Relaxed point defects in InS (P63/mmc)

Each is one defect in a periodic cell, named by the atoms that it adds and removes. Nearby atoms may have rearranged, and its site needn't be the most stable one. Unless it was free, the lattice is the bulk crystal's, which may come from another functional.

One In vacancy (In27S28, charge +4, atomic moments summing to 0.6 μB), loosely relaxed in r2SCAN+rVV10:
55
Lattice="7.738 6.7013 0 -1.9345 10.0519 0 0 0 16.3092" pbc="T T T"
In 2.088 5.373 1.132
In 0.073 8.829 1.169
S 5.791 14.186 1.347
S 4.124 4.056 1.351
S 2.269 7.789 1.402
S 6.11 7.798 1.429
S 4.033 11.133 1.512
In 5.898 5.571 2.375
In 4.26 8.902 2.587
S -0.139 10.612 2.836
S 0.589 4.535 2.913
In 2.095 12.058 2.875
In 5.877 12.226 2.903
In 1.578 5.48 5.052
In -0.162 9.357 5.059
In 5.723 5.774 5.182
In 3.908 9.133 5.347
In 1.944 12.429 5.6
In 5.648 12.391 5.639
S 1.71 7.887 5.759
S 3.655 4.768 6.261
S 5.785 14.833 6.326
S 5.549 7.783 6.703
S 0.072 11.195 6.739
S -0.052 4.79 6.831
S 3.795 11.2 6.807
In -0.119 2.344 7.092
S -0.06 2.249 9.712
S 1.927 5.614 9.702
S 5.766 5.561 9.685
S -0.033 8.901 9.689
S 3.802 8.938 9.706
S 1.906 12.321 9.688
S 5.752 12.328 9.703
In -0.027 4.569 10.835
In 0.03 11.123 10.813
In 3.835 4.48 10.884
In 1.892 7.822 10.895
In 5.688 7.766 10.867
In 3.836 11.177 10.86
In 5.764 14.553 10.896
In -0.126 4.391 13.615
In -0.037 11.276 13.609
In 3.907 4.406 13.687
In 5.81 7.806 13.658
In 1.988 7.854 13.719
In 3.846 11.149 13.661
In 5.735 14.479 13.703
S -0.018 2.228 14.876
S 1.854 5.515 14.858
S 5.77 5.602 14.882
S 3.907 8.937 14.871
S -0.017 8.999 14.875
S 1.899 12.239 14.865
S 5.783 12.253 14.86

One S vacancy (In28S27, charge -4), relaxed in r2SCAN+rVV10:
55
Lattice="7.738 6.7013 0 -1.9345 10.0519 0 0 0 16.3092" pbc="T T T"
S 6.114 14.401 1.298
S 3.788 4.37 1.377
S 0.03 4.331 1.623
S 0.018 11.117 1.605
S 3.935 11.085 1.584
S 5.875 7.602 1.674
S 2.106 7.798 1.661
In 2.008 5.493 2.704
In 0.066 8.855 2.705
In 1.992 12.28 2.675
In 5.848 12.318 2.675
In 3.987 15.176 2.744
In -0.014 2.102 2.829
In 4.061 8.856 2.879
In 2.019 5.604 5.5
In 5.664 5.995 5.516
In -0.009 8.963 5.501
In 1.992 12.354 5.463
In 5.791 12.426 5.459
In -0.031 2.272 5.644
In 4.104 8.857 5.694
S 0.022 4.601 6.648
S 1.972 7.854 6.648
S 3.909 11.239 6.639
S 5.735 14.646 6.61
S 3.891 4.468 6.711
S 0.063 11.202 6.666
S 6.006 8.154 7.271
S -0.04 8.735 9.614
S 5.536 12.409 9.621
S 1.724 5.414 9.701
S 5.677 5.712 9.738
S 1.717 12.304 9.652
S 3.754 8.859 9.754
In 6.311 8.293 10.422
In -0.45 11.11 10.544
In -0.398 4.275 10.711
In 3.767 4.47 10.835
In 3.654 11.145 10.757
In 5.667 14.589 10.825
In 1.826 7.663 10.853
In 5.933 7.881 13.275
In 0.073 11.175 13.408
In 0.002 4.538 13.521
In 3.86 4.469 13.649
In 1.927 7.792 13.628
In 3.831 11.178 13.552
In 5.812 14.522 13.619
S 3.939 8.909 14.646
S 0.06 2.26 14.685
S 5.806 5.683 14.692
S 0.01 8.954 14.783
S 1.951 12.283 14.821
S 5.745 12.278 14.783
S 1.936 5.591 14.856
